Relaxed structures: amorphous In88Al6Si6 oxide

A learned potential made each cell by melting and quenching, and DFT then relaxed it at 0 K.

A cell of the glass, with its volume free (Al2In34O60Si3), relaxed in r2SCAN+rVV10:
99
Lattice="10.9389 0 0 0 10.9389 0 0 0 10.9389" pbc="T T T"
O 6.429 0.693 0.069
O 3.099 10.785 0.055
O 8.077 9.515 0.314
O 10.495 8.073 0.511
O 4.303 2.339 0.592
O 8.618 5.651 0.575
In 3.935 7.402 0.6
O 8.481 2.364 0.931
In 5.998 9.795 1.238
In 6.326 2.483 1.287
O 1.242 2.887 1.286
O 5.983 7.368 1.424
O 10.199 0.356 1.494
O 4.137 5.16 1.511
In 2.869 1.156 1.586
O 1.294 5.946 1.902
In 9.1 8.725 1.913
In 10.169 2.516 2.142
Al 8.645 5.564 2.328
O 4.593 0.022 2.501
O 3.423 8.053 2.479
In 2.484 4.3 2.586
O 1.652 10.611 2.617
O 9.865 4.414 2.846
O 7.105 4.903 2.914
Si 0.059 10.851 2.856
In 5.307 6.09 3.043
O 7.115 9.503 2.993
O 8.869 7.104 3.155
O 6.426 2.338 3.33
O 3.172 2.366 3.334
In 1.77 7.13 3.517
O 10.289 9.521 3.484
O 0.003 1.317 3.747
In 3.295 9.723 3.701
O 3.41 5.713 4.049
In 4.893 1.298 4.297
Al 7.12 3.701 4.257
Si 6.497 9.046 4.427
O 1.323 3.993 4.517
O 5.998 7.487 4.476
In 1.707 1.914 4.941
In 10.33 4.756 4.906
O 0.151 6.745 4.945
In 9.376 8.105 5.026
O 5.255 9.97 4.956
O 8.613 3.521 5.13
O 2.341 8.446 5.055
O 3.144 0.332 5.229
O 5.951 4.511 5.285
O 7.658 9.316 5.543
In 2.855 4.926 5.863
O 6.082 1.723 6.023
O 8.321 6.603 6.163
O 3.273 2.945 6.294
In 6.241 6.411 6.316
O 9.016 0.97 6.4
O 10.436 9.053 6.577
In 1.071 7.762 6.711
In 7.246 0.108 6.783
O 0.745 1.561 6.786
In 3.94 9.969 6.818
In 5.332 3.368 7.045
O 10.479 4.463 6.997
In 9.132 2.888 7.14
O 4.627 5.354 7.265
O 2.017 6.045 7.322
O 5.249 8.023 7.382
In 10.467 10.935 7.471
O 2.574 8.729 7.843
In 9.232 5.936 7.896
In 2.346 2.155 8.016
O 5.617 10.694 8.033
O 7.904 4.341 8.276
O 3.05 0.252 8.352
In 3.606 6.913 8.389
O 8.259 10.082 8.614
O 4.411 2.733 8.837
O 10.709 7.036 8.829
In 6.458 8.906 8.889
O 9.063 1.978 9.148
O 7.778 7.261 9.194
O 10.927 10.204 9.353
In 9.527 8.596 9.646
O 1.264 2.169 9.724
In 1.98 9.722 9.67
In 4.633 0.745 9.79
O 4.805 6.2 9.949
In 8.587 3.769 10.247
O 2.322 7.627 10.248
O 2.234 4.614 10.348
O 5.074 9.067 10.436
In 8.598 0.521 10.539
In 4.314 4.172 10.473
O 10.67 4.324 10.529
Si 1.113 3.463 10.63
O 6.462 4.067 10.811
In 6.782 6.236 10.771
In 0.637 6.382 10.835

A cell of the glass, with its volume free (Al2In36O61Si2), relaxed in r2SCAN+rVV10:
101
Lattice="11.0077 0 0 0 11.0077 0 0 0 11.0077" pbc="T T T"
In 10.948 0.016 0.143
O 6.654 7.149 0.225
Si 5.021 3.902 0.42
O 4.271 5.362 0.439
In 8.311 8.737 0.508
In 7.888 2.607 0.686
O 1.1 7.365 0.749
In 2.557 9.018 0.778
O 3.909 2.801 0.89
In 5.645 10.544 0.905
O 1.88 0.237 0.988
O 1.165 4.589 1.032
In 10.554 5.892 1.329
O 9.566 1.402 1.386
O 6.355 4.045 1.368
O 10.053 9.688 1.562
O 4.524 8.555 1.72
O 6.685 1.209 1.766
In 5.259 6.597 1.883
O 9.186 4.221 2.036
O 7.209 9.515 2.114
In 10.637 2.823 2.535
In 2.633 4.002 2.478
O 4.183 0.246 2.648
O 1.588 2.102 2.594
Al 2.289 0.376 2.73
O 1.979 9.518 2.806
In 8.502 0.097 2.853
O 7.019 6.521 2.987
O 10.056 6.915 3.106
In 7.503 4.559 3.238
O 3.981 5.455 3.181
In 0.014 8.848 3.255
In 4.53 9.401 3.629
In 5.467 1.598 3.78
O 0.766 4.287 3.812
In 7.936 8.105 3.929
O 9.269 9.661 4.154
O 3.5 2.856 4.299
O 6.177 3.469 4.305
O 1.897 0.434 4.504
O 7.429 0.945 4.478
O 10.262 1.93 4.471
In 10.38 5.584 4.705
O 6.207 8.892 4.737
In 1.35 2.438 4.803
O 8.698 4.375 5.028
O 3.475 8.389 4.986
In 4.49 4.527 5.084
O 0.55 8.456 5.236
O 4.692 0.271 5.435
In 2.089 9.772 5.636
O 8.726 7.099 5.702
In 8.626 2.025 5.802
O 5.756 6.064 5.807
O 0.482 5.915 6.342
In 6.161 10.035 6.393
In 7.447 5.201 6.545
In 4.188 7.321 6.568
Al 0.694 7.577 6.746
In 3.722 1.542 6.767
O 1.989 2.688 6.756
O 3.283 5.434 6.771
O 5.039 3.234 6.986
Si 8.821 7.697 7.229
O 2.217 8.204 7.343
O 6.939 0.575 7.404
O 7.738 3.293 7.4
O 2.195 10.997 7.381
O 7.79 8.918 7.492
O 9.616 0.971 7.55
O 10.777 3.399 7.709
O 10.315 8.174 7.692
In 0.641 1.396 7.83
In 1.386 4.683 7.759
O 4.855 8.961 7.788
O 8.489 6.318 8.079
In 4.475 4.688 8.406
In 6.156 2.113 8.522
O 5.893 6.177 8.701
In 8.263 10.664 8.74
O 4.169 1.388 8.838
In 9.233 2.912 8.847
In 2.974 9.559 8.807
O 0.868 6.259 9.111
O 2.725 4.194 9.361
In 5.505 8.063 9.673
O 7.85 1.556 9.823
In 10.954 7.97 9.819
O 0.809 1.515 9.883
O 5.67 3.633 9.951
In 7.674 5.816 9.992
O 1.266 9.567 10.034
O 9.576 9.743 10.01
O 3.471 7.75 10.109
O 6.782 9.72 10.234
O 8.693 4.116 10.412
In 2.893 1.444 10.536
In 2.282 5.882 10.628
O 3.956 10.424 10.643
O 9.369 6.968 10.92

A cell of the glass, with its volume free (Al2In34O60Si3), relaxed in r2SCAN+rVV10:
99
Lattice="10.8734 0 0 0 10.8734 0 0 0 10.8734" pbc="T T T"
O 7.748 9.16 0.113
Si 8.977 10.242 0.195
In 4.424 5.947 0.268
O 6.185 6.97 0.282
O 3.251 4.233 0.439
In 0.905 8.161 0.618
O 10.43 4.626 0.661
O 8.253 0.746 0.776
O 0.08 1.768 0.763
O 4.701 9.8 0.836
O 5.403 1.979 0.939
O 2.58 6.824 0.898
O 2.775 1.393 1.029
In 8.63 5.757 1.049
O 10.156 9.686 1.205
O 7.877 3.689 1.288
In 6.325 8.651 1.63
Si 1.384 1.769 1.745
O 10.358 6.91 2.025
In 9.121 2.062 2.125
In 4.451 0.478 2.208
O 5.151 5.157 2.202
In 6.205 3.294 2.43
O 1.665 8.921 2.429
O 1.465 3.232 2.491
In 3.417 3.933 2.464
In 0.373 5.046 2.609
O 7.712 6.934 2.632
In 2.926 7.43 2.911
O 1.17 0.918 3.098
O 4.956 7.806 3.087
O 6.315 10.143 3.131
In 0.15 10 3.214
O 4.451 2.373 3.414
O 9.843 3.494 3.483
O 2.41 5.45 3.452
O 9.587 0.578 3.732
O 7.34 2.026 3.858
In 6.142 6.261 3.927
In 9.434 7.311 3.988
O 3.563 10.669 3.995
O 6.181 4.258 4.433
In 7.758 10.809 4.509
O 10.844 5.885 4.567
In 0.294 2.231 4.67
In 4.89 9.234 4.747
In 8.169 3.827 4.941
O 0.044 8.808 4.958
O 3.189 7.446 5.133
O 8.308 8.662 5.203
In 5.512 2.231 5.289
O 8.112 5.978 5.314
In 2.698 5.374 5.529
Al 2.997 0.375 5.577
O 5.943 0.068 5.697
O 5.932 7.641 5.707
O 1.321 0.889 5.884
O 1.446 3.732 5.886
O 9.755 3.205 6.143
O 3.761 1.831 6.289
In 1.703 8.445 6.261
In 10.679 5.157 6.464
Al 7.611 7.304 6.489
O 3.376 9.745 6.459
O 8.485 0.267 6.644
O 4.434 5.139 6.598
O 7.008 2.924 6.718
In 9.62 9.353 6.815
O 1.585 6.372 7.097
In 4.631 7.17 7.345
In 2.005 2.324 7.444
O 9.542 6.999 7.424
In 8.974 1.981 7.636
In 6.467 10.44 7.629
O 7.727 8.742 7.717
O 0.565 9.436 7.661
In 5.97 4.376 7.805
O 6.698 6.336 7.842
O 0.123 1.773 8.436
O 10.382 4.902 8.565
O 5.185 8.852 8.571
Si 9.916 6.442 8.942
O 2.86 0.989 9.044
O 1.948 3.659 9.109
O 3.882 6.36 9.13
In 1.947 5.738 9.152
In 0.784 10.784 9.236
O 5.858 0.592 9.26
O 8.583 2.826 9.439
In 6.994 7.814 9.47
O 5.497 3.541 9.577
O 9.59 10.457 9.588
O 0.368 7.054 9.698
In 3.982 10.134 9.798
In 10.662 3.245 10.005
O 8.668 6.538 9.961
In 3.701 2.565 10.219
O 1.996 9.498 10.253
In 6.919 2.045 10.379

A cell of the glass, with its volume free (Al2In36O61Si2), relaxed in r2SCAN+rVV10:
101
Lattice="11.0051 0 0 0 11.0051 0 0 0 11.0051" pbc="T T T"
O 0.58 4.106 0.024
In 1.227 8.663 0.105
O 3.487 3.844 0.296
In 2.708 5.753 0.36
In 10.282 0.29 0.534
O 7.407 8.561 0.625
O 0.78 6.676 0.724
In 1.886 2.497 0.866
O 3.188 0.792 0.975
In 9.781 3.798 1.045
O 7.995 5.159 1.026
In 6.487 2.405 1.089
Si 4.447 8.001 1.302
O 4.966 9.569 1.402
O 10.973 1.869 1.729
O 2.86 8.314 1.682
O 0.678 9.954 1.696
In 7.03 10.171 1.934
In 7.662 7.013 1.951
O 9.654 7.548 2.145
O 5.409 7.097 2.244
O 8.365 2.732 2.299
O 9.125 10.712 2.32
O 5.705 3.762 2.429
Al 0.041 6.464 2.352
In 2.76 10.312 2.363
O 2.702 5.711 2.469
O 6.137 0.917 2.57
O 10.499 4.865 2.842
O 2.316 2.811 2.886
In 3.849 4.158 3.144
In 10.361 9.15 3.271
In 9.675 1.488 3.381
In 7.398 4.085 3.58
O 6.97 9 3.698
O 0.658 7.33 3.785
O 7.352 6.136 3.885
O 3.209 0.247 4.147
In 5.247 1.204 4.349
In 5.589 7.506 4.327
In 2.571 6.668 4.367
O 3.721 8.45 4.354
In 2.096 2.027 4.808
O 4.559 5.619 4.764
O 0.659 9.968 4.841
O 0.009 2.248 4.865
In 10.907 4.496 4.935
O 4.003 2.765 4.999
O 6.545 2.835 5.105
O 9.242 8.466 5.071
O 8.827 0.639 5.207
O 8.859 4.083 5.215
O 1.902 4.765 5.341
In 8.443 6.378 5.609
In 2.751 9.779 5.643
In 7.667 9.777 5.607
O 5.74 10.725 5.669
In 0.091 8.081 6.032
In 5.129 4.094 6.16
In 10.738 0.467 6.28
O 10.319 6.151 6.271
O 6.779 7.629 6.304
In 8.173 2.417 6.373
O 2.052 7.485 6.418
O 1.776 0.829 6.659
O 6.757 5.168 7.046
In 2.302 5.52 7.374
O 10.605 9.674 7.361
Si 6.237 6.648 7.529
O 3.51 9.861 7.53
O 9.727 1.781 7.736
O 3.825 4.1 7.748
O 4.655 6.792 7.683
In 5.517 10.932 7.702
O 6.768 1.804 7.801
O 7.555 10.067 7.757
O 0.612 4.61 8.114
In 2.238 0.273 8.725
O 7.085 6.893 8.936
In 3.733 8.138 8.949
O 4.278 1.07 9.037
Al 10.348 9.609 9.054
In 10.901 2.971 9.152
In 8.047 1.09 9.259
O 2.217 6.544 9.347
O 5.426 9.483 9.348
In 4.121 3.095 9.489
O 1.811 2.126 9.634
O 9.371 4.689 9.647
In 7.382 8.906 9.616
In 0.047 5.963 9.666
O 10.656 8.016 9.665
O 0.48 10.667 9.87
In 7.411 5.049 10.014
O 8.983 10.276 9.979
O 2.811 9.603 10.121
O 6.165 3.435 10.23
O 9.412 2.05 10.545
In 4.612 10.86 10.775
O 6.675 0.613 10.95
O 4.353 7.174 10.899
